Relaxed structures from a DFT study of an adatom of In on free-standing monolayer 1T-HfS2

They can include metastable forms and reference structures, such as a clean host or a free molecule. Learned potentials proposed many of the starting structures, and made any amorphous part.

A slab (Hf36InS72, charge +1), relaxed in HSE06:
109
Lattice="21.8967 0 0 -10.9484 18.9631 0 0 0 19" pbc="T T F"
S 1.868 1.077 6.955
S 5.5 1.072 7.05
S 16.396 1.072 7.046
S 20.03 1.078 6.953
S 0 4.214 7.029
S 3.679 4.227 7.048
S 18.218 4.227 7.046
S 9.127 13.664 7.048
S 12.77 13.664 7.049
S 10.949 16.807 6.954
S -7.298 16.856 7.032
S 7.299 16.856 7.029
S 9.129 1.066 7.085
S 12.766 1.066 7.083
S 7.312 4.222 7.092
S 10.948 4.221 7.105
S 14.584 4.222 7.09
S -1.833 7.376 7.056
S 1.834 7.376 7.057
S 5.488 7.374 7.084
S 9.129 7.372 7.106
S 12.767 7.372 7.105
S 16.409 7.375 7.082
S -3.657 10.532 7.069
S 0 10.535 7.06
S 3.658 10.531 7.068
S 7.307 10.524 7.084
S 10.949 10.52 7.092
S 14.591 10.525 7.084
S -5.478 13.689 7.06
S -1.826 13.697 7.062
S 1.825 13.697 7.061
S 5.478 13.688 7.057
S -3.645 16.864 7.06
S -0.001 16.865 7.07
S 3.644 16.863 7.057
Hf -0.001 -0.001 8.222
Hf 3.684 0.013 8.429
Hf 18.212 0.013 8.425
Hf 1.853 3.185 8.426
Hf 20.043 3.185 8.425
Hf 9.117 15.766 8.427
Hf 12.78 15.766 8.428
Hf 7.314 -0.001 8.503
Hf 10.948 0 8.514
Hf 14.582 -0.001 8.499
Hf 5.494 3.172 8.51
Hf 9.13 3.164 8.535
Hf 12.767 3.164 8.533
Hf 16.403 3.172 8.507
Hf -3.656 6.335 8.499
Hf 0 6.332 8.471
Hf 3.656 6.335 8.501
Hf 7.304 6.325 8.535
Hf 10.948 6.322 8.548
Hf 14.592 6.325 8.533
Hf -5.474 9.482 8.513
Hf -1.824 9.486 8.491
Hf 1.824 9.486 8.491
Hf 5.474 9.482 8.513
Hf 9.123 9.475 8.535
Hf 12.774 9.475 8.535
Hf -7.29 12.63 8.502
Hf -3.645 12.641 8.493
Hf 0 12.643 8.493
Hf 3.646 12.641 8.492
Hf 7.29 12.63 8.501
Hf 10.949 12.62 8.51
Hf -5.465 15.798 8.476
Hf -1.821 15.8 8.494
Hf 1.822 15.8 8.492
Hf 5.466 15.798 8.472
S 0 2.046 9.829
S -9.178 17.941 9.831
S 9.175 17.94 9.829
S 3.623 2.094 9.893
S 7.288 2.099 9.949
S 14.609 2.099 9.946
S 18.272 2.093 9.89
S -1.817 5.242 9.9
S 1.816 5.242 9.901
S 5.461 5.263 9.948
S 16.436 5.262 9.946
S -3.641 8.426 9.936
S 0 8.417 9.919
S 3.641 8.427 9.937
S -5.471 11.596 9.938
S -1.824 11.588 9.927
S 1.825 11.589 9.926
S 5.471 11.597 9.937
S 9.121 11.603 9.948
S 12.775 11.602 9.948
S 0.001 14.749 9.927
S -7.318 14.769 9.904
S -3.658 14.754 9.922
S 3.66 14.755 9.92
S 7.317 14.77 9.901
S 10.948 14.779 9.893
S -5.501 17.916 9.904
S -1.83 17.904 9.939
S 1.832 17.904 9.937
S 5.501 17.916 9.901
S 10.949 2.099 9.962
S 9.119 5.265 9.973
S 12.779 5.265 9.972
S 7.291 8.433 9.962
S 10.949 8.434 9.973
S 14.606 8.432 9.962
In 0 0.003 12.047

A slab (Hf36InS72, net moment 1 μB), relaxed in HSE06:
109
Lattice="21.8967 0 0 -10.9484 18.9631 0 0 0 19" pbc="T T F"
S 1.848 1.071 7.049
S 16.401 1.07 7.044
S 20.067 1.053 7.009
S 18.221 4.224 7.036
S 7.3 16.83 7.05
S 10.942 16.829 7.039
S 5.482 1.066 7.103
S 9.122 1.063 7.109
S 12.762 1.065 7.098
S 0.025 4.228 7.053
S 3.668 4.227 7.092
S 7.301 4.223 7.125
S 10.944 4.221 7.116
S 14.576 4.227 7.094
S -1.825 7.379 7.082
S 1.839 7.378 7.104
S 5.481 7.375 7.126
S 9.121 7.375 7.135
S 12.765 7.375 7.119
S 16.407 7.378 7.099
S -3.654 10.536 7.099
S 0.003 10.535 7.098
S 3.656 10.531 7.114
S 7.301 10.529 7.12
S 10.942 10.53 7.123
S 14.59 10.532 7.104
S -5.477 13.693 7.098
S -1.826 13.696 7.103
S 1.826 13.693 7.1
S 5.478 13.682 7.102
S 9.123 13.672 7.095
S 12.766 13.683 7.101
S -7.297 16.856 7.085
S -3.649 16.86 7.096
S -0.003 16.86 7.1
S 3.646 16.855 7.077
Hf -1.826 3.187 8.4
Hf -10.927 18.95 8.399
Hf 7.277 18.952 8.403
Hf 7.302 -0.002 8.537
Hf 10.945 0 8.534
Hf 14.587 0.001 8.508
Hf 1.864 3.183 8.489
Hf 12.762 3.161 8.548
Hf 16.387 3.184 8.485
Hf -3.655 6.331 8.51
Hf 0.001 6.334 8.514
Hf 14.592 6.334 8.548
Hf -5.476 9.486 8.536
Hf -1.829 9.485 8.527
Hf 1.823 9.487 8.538
Hf -7.296 12.64 8.536
Hf -3.651 12.643 8.535
Hf -0.003 12.643 8.535
Hf 3.646 12.642 8.536
Hf -9.117 15.794 8.512
Hf -5.473 15.8 8.527
Hf -1.826 15.803 8.535
Hf 1.823 15.804 8.525
Hf 5.467 15.795 8.511
Hf 9.126 15.759 8.487
Hf -7.288 18.96 8.515
Hf 5.49 3.161 8.554
Hf 9.125 3.163 8.555
Hf 3.657 6.334 8.556
Hf 7.304 6.323 8.569
Hf 10.948 6.324 8.566
Hf 5.477 9.482 8.558
Hf 9.127 9.479 8.568
Hf 12.774 9.482 8.554
Hf 7.293 12.632 8.552
Hf 10.958 12.63 8.552
S -0.029 2.09 9.912
S 18.275 2.092 9.904
S -1.824 5.232 9.915
S -9.154 17.929 9.915
S 5.506 17.929 9.915
S 9.124 17.943 9.907
S 3.63 2.104 9.954
S 7.297 2.101 9.99
S 10.953 2.1 9.981
S 14.62 2.106 9.958
S 1.812 5.252 9.956
S 5.468 5.264 9.99
S 9.126 5.263 10
S 12.783 5.264 9.985
S 16.436 5.253 9.954
S -3.645 8.415 9.966
S -0.005 8.417 9.962
S 3.642 8.429 9.991
S 7.296 8.431 10
S 10.954 8.431 10.003
S 14.607 8.429 9.983
S -5.471 11.591 9.97
S -1.825 11.586 9.968
S 1.824 11.591 9.972
S 5.47 11.597 9.986
S 9.125 11.598 9.988
S 12.779 11.596 9.987
S -7.307 14.76 9.967
S -3.652 14.751 9.966
S 0.004 14.753 9.969
S 3.658 14.76 9.959
S 7.308 14.771 9.96
S 10.942 14.768 9.954
S -5.486 17.912 9.964
S -1.823 17.909 9.97
S 1.838 17.914 9.959
In 20.091 1.055 11.991

A slab (Hf36InS72, net moment 1 μB), relaxed in HSE06:
109
Lattice="21.8967 0 0 -10.9484 18.9631 0 0 0 19" pbc="T T F"
S 1.874 1.08 6.998
S 20.026 1.079 6.993
S 10.948 16.808 6.986
S 5.499 1.072 7.087
S 9.13 1.064 7.129
S 12.768 1.064 7.127
S 16.399 1.073 7.093
S 0.001 4.222 7.074
S 3.677 4.229 7.079
S 7.312 4.223 7.133
S 10.949 4.22 7.14
S 14.587 4.223 7.134
S 18.22 4.229 7.08
S -1.832 7.379 7.105
S 1.834 7.379 7.103
S 5.487 7.376 7.128
S 9.128 7.373 7.144
S 12.77 7.373 7.146
S 16.411 7.376 7.127
S -3.655 10.534 7.121
S 0.001 10.538 7.112
S 3.656 10.534 7.121
S 7.305 10.527 7.126
S 10.949 10.523 7.136
S 14.593 10.527 7.126
S -5.475 13.69 7.11
S -1.824 13.698 7.116
S 1.826 13.698 7.118
S 5.477 13.691 7.109
S 9.128 13.664 7.095
S 12.77 13.664 7.091
S -7.295 16.859 7.08
S -3.643 16.864 7.104
S 0.001 16.865 7.123
S 3.645 16.863 7.106
S 7.298 16.859 7.082
Hf 0 0.001 8.263
Hf 3.682 0.016 8.479
Hf 18.216 0.016 8.479
Hf 1.853 3.18 8.471
Hf 20.046 3.18 8.468
Hf -3.653 6.328 8.545
Hf 0.001 6.325 8.519
Hf 3.655 6.326 8.546
Hf -1.823 9.483 8.544
Hf 1.825 9.482 8.545
Hf -7.291 12.634 8.55
Hf -3.645 12.644 8.547
Hf 3.647 12.643 8.549
Hf -5.468 15.803 8.527
Hf -1.824 15.807 8.55
Hf 5.468 15.803 8.53
Hf 9.121 15.769 8.473
Hf 12.777 15.77 8.47
Hf 7.309 0.004 8.551
Hf 10.948 0.003 8.564
Hf 14.586 0.002 8.552
Hf 5.489 3.169 8.55
Hf 9.126 3.161 8.575
Hf 12.769 3.161 8.576
Hf 16.407 3.169 8.552
Hf 7.302 6.32 8.574
Hf 10.947 6.317 8.586
Hf 14.593 6.321 8.574
Hf -5.474 9.48 8.56
Hf 5.474 9.479 8.561
Hf 9.122 9.474 8.577
Hf 12.773 9.474 8.576
Hf 0.001 12.645 8.551
Hf 7.29 12.633 8.552
Hf 10.948 12.622 8.557
Hf 1.824 15.806 8.551
S 0 2.043 9.881
S 3.623 2.093 9.939
S 18.274 2.094 9.939
S -1.816 5.238 9.95
S 1.816 5.239 9.948
S 10.949 14.778 9.939
S -9.18 17.939 9.879
S 9.178 17.939 9.877
S 7.287 2.101 10.001
S 10.948 2.1 10.007
S 14.609 2.101 10.001
S 5.463 5.261 9.995
S 9.119 5.264 10.014
S 12.777 5.265 10.016
S 16.434 5.262 9.992
S -3.643 8.423 9.989
S 0 8.414 9.971
S 3.643 8.422 9.991
S 7.292 8.43 10.006
S 10.948 8.432 10.019
S 14.604 8.431 10.005
S -5.474 11.596 9.988
S -1.826 11.588 9.982
S 1.826 11.588 9.984
S 5.473 11.595 9.989
S 9.123 11.6 9.996
S 12.774 11.6 9.994
S -7.323 14.77 9.957
S -3.661 14.755 9.975
S 0 14.75 9.988
S 3.66 14.755 9.977
S 7.322 14.77 9.959
S -5.502 17.916 9.954
S -1.831 17.907 9.993
S 1.83 17.906 9.992
S 5.503 17.918 9.958
In 0.009 0.012 12.014

A slab (Hf36InS72, charge -1, net moment 2 μB), relaxed in r2SCAN+rVV10:
109
Lattice="21.7999 0 0 -10.8999 18.8793 0 0 0 19" pbc="T T F"
S 1.865 1.076 7.036
S 19.941 1.074 7.033
S 10.901 16.729 7.035
S 5.478 1.067 7.131
S 16.326 1.067 7.13
S 0.003 4.2 7.125
S 3.665 4.209 7.132
S 18.14 4.208 7.131
S 9.088 13.602 7.131
S 12.715 13.603 7.13
S -7.26 16.779 7.128
S 7.264 16.778 7.123
S 9.092 1.059 7.174
S 12.713 1.059 7.172
S 7.282 4.203 7.184
S 10.902 4.2 7.19
S 14.523 4.202 7.183
S -1.822 7.344 7.152
S 1.827 7.345 7.152
S 5.465 7.343 7.175
S 9.089 7.34 7.19
S 12.714 7.339 7.19
S 16.34 7.342 7.173
S -3.637 10.485 7.171
S 0.002 10.489 7.164
S 3.641 10.485 7.173
S 7.274 10.477 7.175
S 10.902 10.473 7.184
S 14.53 10.478 7.174
S -5.45 13.627 7.153
S -1.815 13.635 7.164
S 1.818 13.635 7.164
S 5.453 13.626 7.152
S -3.625 16.787 7.153
S 0.002 16.788 7.171
S 3.629 16.787 7.151
Hf 0.002 -0.001 8.31
Hf 3.666 0.016 8.525
Hf 18.139 0.015 8.523
Hf 1.848 3.165 8.525
Hf 19.957 3.164 8.523
Hf 9.084 15.698 8.523
Hf 12.72 15.697 8.524
Hf 7.277 0.001 8.602
Hf 10.903 0.002 8.614
Hf 14.529 0.001 8.601
Hf 9.09 3.148 8.628
Hf 12.718 3.148 8.628
Hf 5.467 3.154 8.607
Hf 16.34 3.154 8.606
Hf -3.636 6.298 8.602
Hf 0.002 6.295 8.577
Hf 3.641 6.299 8.602
Hf 7.273 6.293 8.629
Hf 10.904 6.292 8.64
Hf 14.533 6.293 8.628
Hf -5.449 9.437 8.615
Hf -1.816 9.438 8.601
Hf 1.818 9.438 8.602
Hf 5.454 9.438 8.617
Hf 9.087 9.435 8.629
Hf 12.72 9.435 8.628
Hf -7.261 12.578 8.603
Hf -3.633 12.586 8.602
Hf 0.001 12.587 8.607
Hf 3.636 12.587 8.602
Hf 7.266 12.579 8.602
Hf 10.903 12.57 8.607
Hf -5.446 15.731 8.579
Hf -1.815 15.734 8.602
Hf 1.819 15.734 8.601
Hf 5.45 15.732 8.576
S 0.002 2.036 9.936
S -9.134 17.86 9.938
S 9.138 17.859 9.935
S 3.61 2.082 9.996
S 18.196 2.082 9.995
S -1.805 5.212 10.014
S 1.811 5.213 10.013
S -3.624 8.386 10.049
S 0.003 8.377 10.031
S 3.63 8.386 10.05
S -1.816 11.536 10.045
S 1.821 11.536 10.045
S 5.454 11.545 10.05
S -7.287 14.706 10.014
S -3.643 14.69 10.032
S 0.003 14.686 10.045
S 3.648 14.691 10.031
S 7.292 14.706 10.012
S 10.902 14.714 9.995
S -5.478 17.838 10.014
S 1.827 17.827 10.049
S 5.484 17.838 10.013
S 7.259 2.091 10.057
S 10.903 2.09 10.063
S 14.548 2.09 10.056
S 5.442 5.237 10.057
S 9.082 5.241 10.076
S 12.724 5.241 10.077
S 16.364 5.237 10.057
S 7.264 8.394 10.063
S 10.903 8.396 10.076
S 14.542 8.394 10.063
S -5.449 11.544 10.051
S 12.719 11.55 10.057
S 9.086 11.55 10.057
S -1.821 17.828 10.051
In -10.9 18.876 11.967

A slab (Hf36InS72, charge -1), relaxed in r2SCAN+rVV10:
109
Lattice="21.7999 0 0 -10.8999 18.8793 0 0 0 19" pbc="T T F"
S 1.869 1.078 7.037
S 19.943 1.078 7.033
S 10.906 16.73 7.033
S 5.484 1.07 7.141
S 16.325 1.071 7.136
S 0.005 4.206 7.128
S 3.67 4.214 7.142
S 18.139 4.214 7.14
S 9.09 13.599 7.135
S 12.72 13.599 7.138
S -7.254 16.78 7.131
S 7.265 16.78 7.124
S 9.095 1.062 7.19
S 12.712 1.062 7.187
S 7.286 4.205 7.202
S 10.903 4.202 7.211
S 14.522 4.205 7.199
S -1.82 7.349 7.167
S 1.83 7.349 7.167
S 5.468 7.343 7.193
S 9.092 7.338 7.212
S 12.715 7.338 7.21
S 16.341 7.344 7.19
S -3.634 10.487 7.191
S 0.004 10.491 7.184
S 3.643 10.485 7.19
S 7.276 10.474 7.188
S 10.904 10.469 7.196
S 14.533 10.476 7.19
S -5.444 13.627 7.169
S -1.812 13.636 7.184
S 1.819 13.635 7.181
S 5.453 13.625 7.161
S -3.621 16.788 7.167
S 0.003 16.789 7.187
S 3.628 16.788 7.16
Hf 0.004 -0.001 8.308
Hf 3.67 0.016 8.528
Hf 18.137 0.017 8.522
Hf 1.85 3.166 8.528
Hf 19.959 3.166 8.524
Hf 9.084 15.695 8.52
Hf 12.724 15.696 8.525
Hf 7.28 0.001 8.617
Hf 10.904 0.002 8.631
Hf 14.527 0.001 8.61
Hf 9.09 3.148 8.649
Hf 12.717 3.148 8.646
Hf 5.468 3.154 8.619
Hf 16.34 3.154 8.616
Hf -3.634 6.299 8.615
Hf 0.004 6.296 8.587
Hf 3.642 6.3 8.617
Hf 14.533 6.293 8.647
Hf -5.446 9.437 8.633
Hf -1.812 9.44 8.621
Hf 1.821 9.44 8.622
Hf 5.454 9.438 8.634
Hf 9.087 9.433 8.646
Hf 12.721 9.433 8.645
Hf -7.257 12.576 8.615
Hf -3.629 12.588 8.622
Hf 0.004 12.588 8.628
Hf 3.636 12.588 8.618
Hf 7.265 12.576 8.609
Hf 10.905 12.567 8.612
Hf -5.443 15.733 8.591
Hf -1.813 15.735 8.621
Hf 1.821 15.735 8.616
Hf 5.451 15.732 8.58
Hf 7.274 6.293 8.651
Hf 10.904 6.291 8.663
S 0.003 2.035 9.935
S -9.134 17.859 9.936
S 9.14 17.859 9.932
S 3.606 2.08 10.002
S 18.201 2.079 9.998
S -1.803 5.208 10.021
S 1.81 5.208 10.022
S 0.004 8.373 10.049
S -7.29 14.709 10.022
S 3.654 14.693 10.043
S 7.296 14.708 10.014
S 10.903 14.716 9.995
S -5.481 17.839 10.023
S 5.489 17.838 10.016
S 7.256 2.089 10.073
S 10.905 2.089 10.083
S 14.553 2.088 10.068
S 5.439 5.234 10.074
S 9.082 5.24 10.099
S 12.727 5.24 10.098
S 16.368 5.234 10.07
S -3.623 8.383 10.067
S 3.631 8.384 10.069
S 7.265 8.395 10.084
S 10.904 8.398 10.096
S 14.543 8.394 10.082
S -5.45 11.546 10.068
S -1.815 11.536 10.066
S 1.825 11.537 10.065
S 5.458 11.547 10.064
S 9.088 11.554 10.065
S 12.718 11.553 10.067
S -3.644 14.693 10.05
S 0.006 14.688 10.064
S -1.821 17.828 10.068
S 1.831 17.828 10.063
In 10.899 18.872 11.967

A slab (Hf36InS72, charge -2, net moment 1 μB), relaxed in r2SCAN+rVV10:
109
Lattice="21.7999 0 0 -10.8999 18.8793 0 0 0 19" pbc="T T F"
S 1.863 1.074 7.058
S 5.48 1.064 7.147
S 16.329 1.065 7.149
S 19.945 1.072 7.053
S 0.005 4.199 7.138
S 3.665 4.208 7.149
S 18.142 4.207 7.149
S 9.09 13.603 7.15
S 12.719 13.602 7.148
S 10.902 16.731 7.058
S -7.258 16.778 7.142
S 7.267 16.778 7.139
S 9.094 1.057 7.19
S 12.717 1.057 7.187
S 7.283 4.2 7.195
S 10.905 4.199 7.205
S 14.527 4.2 7.195
S -1.819 7.343 7.171
S 1.828 7.343 7.169
S 5.465 7.341 7.19
S 9.092 7.338 7.203
S 12.718 7.337 7.205
S 16.344 7.34 7.188
S -3.634 10.484 7.188
S 0.004 10.488 7.184
S 3.642 10.484 7.187
S 7.276 10.477 7.189
S 10.905 10.473 7.195
S 14.533 10.477 7.191
S -5.447 13.627 7.175
S -1.812 13.633 7.184
S 1.82 13.633 7.184
S 5.455 13.626 7.169
S -3.623 16.784 7.174
S 0.005 16.785 7.187
S 3.633 16.785 7.171
Hf 0.003 0 8.345
Hf 3.664 0.017 8.548
Hf 18.143 0.016 8.546
Hf 1.849 3.161 8.548
Hf 19.959 3.16 8.545
Hf 9.087 15.699 8.548
Hf 12.718 15.699 8.547
Hf 7.276 0.001 8.622
Hf 10.905 0.002 8.633
Hf 14.534 0.001 8.62
Hf 9.09 3.146 8.643
Hf 12.721 3.146 8.644
Hf 5.464 3.15 8.624
Hf 16.346 3.15 8.624
Hf -3.633 6.293 8.62
Hf 0.004 6.287 8.599
Hf 3.642 6.295 8.62
Hf 7.274 6.291 8.644
Hf 14.537 6.29 8.644
Hf -5.448 9.435 8.634
Hf -1.814 9.435 8.623
Hf 1.822 9.435 8.622
Hf 5.457 9.436 8.634
Hf 9.089 9.436 8.644
Hf 12.721 9.435 8.644
Hf -7.262 12.579 8.623
Hf -3.633 12.585 8.625
Hf 0.004 12.585 8.629
Hf 3.64 12.586 8.622
Hf 7.269 12.579 8.62
Hf 10.905 12.573 8.625
Hf -5.45 15.734 8.603
Hf -1.815 15.734 8.625
Hf 1.823 15.734 8.622
Hf 5.458 15.734 8.599
Hf 10.906 6.291 8.654
S 0.003 2.042 9.965
S 3.612 2.082 10.025
S 18.195 2.083 10.025
S -1.806 5.213 10.038
S 1.814 5.215 10.036
S -7.285 14.703 10.038
S 7.292 14.702 10.036
S 10.904 14.711 10.025
S -5.474 17.838 10.038
S 5.483 17.837 10.038
S -9.129 17.857 9.969
S 9.133 17.857 9.965
S 7.261 2.09 10.076
S 10.905 2.089 10.085
S 14.549 2.089 10.075
S 5.443 5.237 10.077
S 9.084 5.24 10.092
S 12.726 5.24 10.095
S 16.366 5.236 10.076
S -3.622 8.383 10.07
S 0.004 8.375 10.055
S 3.631 8.385 10.07
S 7.265 8.393 10.084
S 10.905 8.394 10.093
S 14.544 8.391 10.085
S -5.447 11.542 10.074
S -1.814 11.534 10.067
S 1.822 11.535 10.067
S 5.455 11.543 10.07
S 9.087 11.548 10.077
S 12.721 11.547 10.076
S -3.64 14.689 10.059
S 0.006 14.685 10.066
S 3.65 14.69 10.055
S -1.818 17.827 10.073
S 1.829 17.826 10.07
In -10.9 18.876 11.947

A slab (Hf36InS72, charge -2, net moment 3 μB), relaxed in r2SCAN+rVV10:
109
Lattice="21.7999 0 0 -10.8999 18.8793 0 0 0 19" pbc="T T F"
S 1.859 1.073 7.056
S 19.943 1.072 7.059
S 0.001 4.202 7.14
S 10.9 16.733 7.057
S -7.258 16.777 7.137
S 7.262 16.778 7.142
S 5.481 1.067 7.154
S 9.094 1.06 7.205
S 12.712 1.06 7.207
S 16.322 1.067 7.159
S 3.665 4.212 7.155
S 7.283 4.204 7.208
S 10.902 4.202 7.225
S 14.521 4.203 7.21
S 18.137 4.211 7.158
S -1.823 7.346 7.184
S 1.826 7.347 7.184
S 5.465 7.343 7.205
S 9.091 7.339 7.225
S 12.713 7.339 7.225
S 16.338 7.342 7.206
S -3.637 10.485 7.201
S 0.002 10.49 7.201
S 3.641 10.486 7.203
S 7.274 10.477 7.206
S 10.902 10.472 7.209
S 14.529 10.475 7.205
S -5.448 13.625 7.182
S -1.813 13.634 7.201
S 1.818 13.634 7.202
S 5.452 13.626 7.185
S 9.086 13.601 7.157
S 12.717 13.6 7.155
S -3.623 16.785 7.182
S 0.003 16.788 7.202
S 3.628 16.786 7.186
Hf 0.001 0 8.349
Hf 3.661 0.017 8.546
Hf 1.846 3.161 8.548
Hf 19.957 3.16 8.55
Hf 12.717 15.702 8.547
Hf 7.272 0.002 8.63
Hf 14.532 0.003 8.634
Hf 18.142 0.017 8.551
Hf 5.46 3.151 8.631
Hf 16.343 3.152 8.636
Hf -3.636 6.295 8.633
Hf 0.002 6.286 8.609
Hf 3.639 6.295 8.631
Hf -1.816 9.436 8.638
Hf 1.82 9.435 8.639
Hf -7.265 12.582 8.63
Hf -3.636 12.587 8.637
Hf 0.002 12.586 8.648
Hf 3.64 12.587 8.64
Hf 7.269 12.582 8.633
Hf 10.902 12.577 8.633
Hf -5.454 15.735 8.607
Hf -1.818 15.735 8.638
Hf 1.821 15.735 8.639
Hf 5.458 15.736 8.611
Hf 9.087 15.701 8.55
Hf 10.901 0.003 8.651
Hf 9.086 3.148 8.662
Hf 12.717 3.149 8.662
Hf 7.27 6.292 8.661
Hf 10.902 6.293 8.674
Hf 14.533 6.293 8.662
Hf 5.455 9.438 8.651
Hf 9.086 9.439 8.662
Hf 12.717 9.438 8.662
Hf 16.348 9.438 8.65
S 0.002 2.043 9.967
S 3.607 2.081 10.029
S 18.197 2.082 10.033
S -1.807 5.212 10.044
S 1.811 5.211 10.043
S -7.289 14.706 10.041
S 7.294 14.706 10.045
S 10.903 14.716 10.031
S -5.48 17.84 10.041
S 5.484 17.84 10.046
S -9.128 17.857 9.966
S 9.132 17.858 9.968
S 7.254 2.09 10.087
S 10.902 2.091 10.104
S 14.548 2.091 10.09
S 5.438 5.235 10.087
S 9.079 5.241 10.112
S 12.723 5.241 10.113
S 16.365 5.236 10.089
S -3.625 8.384 10.085
S 0.002 8.373 10.071
S 3.629 8.383 10.085
S 7.263 8.394 10.104
S 10.902 8.397 10.113
S 14.541 8.394 10.104
S -5.451 11.546 10.084
S -1.818 11.535 10.082
S 1.821 11.536 10.083
S 5.455 11.546 10.086
S 9.086 11.553 10.088
S 12.718 11.554 10.088
S -3.647 14.692 10.07
S 0.002 14.687 10.082
S 3.65 14.693 10.073
S -1.825 17.829 10.084
S 1.827 17.828 10.086
In 0.004 -0.002 11.944

A slab (Hf36InS72, charge -2, net moment 1 μB), relaxed in r2SCAN+rVV10:
109
Lattice="21.7999 0 0 -10.8999 18.8793 0 0 0 19" pbc="T T F"
S 1.841 1.066 7.111
S 16.326 1.066 7.111
S 19.984 1.052 7.079
S 0.025 4.211 7.112
S 18.143 4.213 7.114
S 7.268 16.755 7.115
S 10.901 16.755 7.117
S 5.461 1.06 7.173
S 9.083 1.057 7.183
S 12.706 1.06 7.173
S 3.656 4.21 7.16
S 7.271 4.204 7.189
S 10.896 4.205 7.19
S 14.511 4.211 7.157
S 1.83 7.35 7.172
S 5.458 7.345 7.188
S 9.084 7.345 7.202
S 12.71 7.346 7.19
S -1.816 7.351 7.157
S 16.338 7.35 7.175
S -3.636 10.493 7.181
S 0.003 10.492 7.181
S 3.639 10.488 7.185
S 7.271 10.484 7.193
S 10.897 10.485 7.193
S 14.529 10.489 7.187
S -5.45 13.634 7.182
S -1.817 13.637 7.189
S 1.817 13.634 7.18
S 5.453 13.623 7.175
S 9.084 13.612 7.161
S 12.715 13.624 7.177
S -7.261 16.78 7.159
S -3.631 16.785 7.182
S -0.003 16.785 7.18
S 3.628 16.78 7.159
Hf -1.817 3.176 8.48
Hf -10.876 18.869 8.481
Hf 7.243 18.869 8.478
Hf 3.64 0.003 8.595
Hf 7.268 0.002 8.623
Hf 10.898 0.002 8.622
Hf 14.526 0.002 8.594
Hf 5.462 3.148 8.628
Hf 12.704 3.148 8.628
Hf 1.856 3.172 8.561
Hf 9.083 3.15 8.634
Hf 16.309 3.173 8.56
Hf -3.636 6.302 8.595
Hf 0.004 6.301 8.595
Hf 3.638 6.306 8.628
Hf 7.267 6.296 8.642
Hf 10.897 6.296 8.643
Hf 14.528 6.306 8.629
Hf -5.45 9.444 8.624
Hf -1.816 9.44 8.617
Hf 1.817 9.443 8.622
Hf 5.451 9.441 8.635
Hf 9.083 9.44 8.644
Hf 12.716 9.441 8.637
Hf -7.265 12.588 8.626
Hf -3.633 12.588 8.63
Hf 0.001 12.588 8.629
Hf 3.632 12.587 8.624
Hf 7.259 12.578 8.632
Hf 10.907 12.578 8.633
Hf -9.079 15.73 8.598
Hf -5.451 15.736 8.619
Hf -1.817 15.736 8.629
Hf 1.817 15.736 8.617
Hf 5.445 15.729 8.596
Hf 9.083 15.688 8.564
S -0.024 2.087 9.993
S 3.612 2.1 10.043
S 14.554 2.1 10.041
S 18.189 2.087 9.993
S -1.817 5.207 10.008
S 1.805 5.228 10.045
S 16.361 5.228 10.044
S 7.276 14.705 10.044
S 10.889 14.706 10.046
S -9.118 17.854 10.01
S 5.484 17.853 10.008
S 9.083 17.861 9.995
S 7.262 2.095 10.075
S 10.904 2.095 10.076
S 5.442 5.242 10.074
S 9.083 5.243 10.087
S 12.723 5.242 10.073
S -3.63 8.377 10.058
S -0.003 8.378 10.058
S 3.626 8.392 10.075
S 7.263 8.394 10.087
S 10.903 8.394 10.086
S 14.54 8.391 10.078
S -5.45 11.539 10.07
S -1.816 11.534 10.069
S 1.817 11.539 10.069
S 5.447 11.545 10.079
S 9.082 11.547 10.077
S 12.718 11.546 10.08
S -7.278 14.697 10.06
S -3.638 14.689 10.069
S 0.004 14.689 10.067
S 3.644 14.697 10.059
S -5.465 17.838 10.059
S -1.817 17.834 10.068
S 1.831 17.838 10.059
In 19.978 1.05 11.921
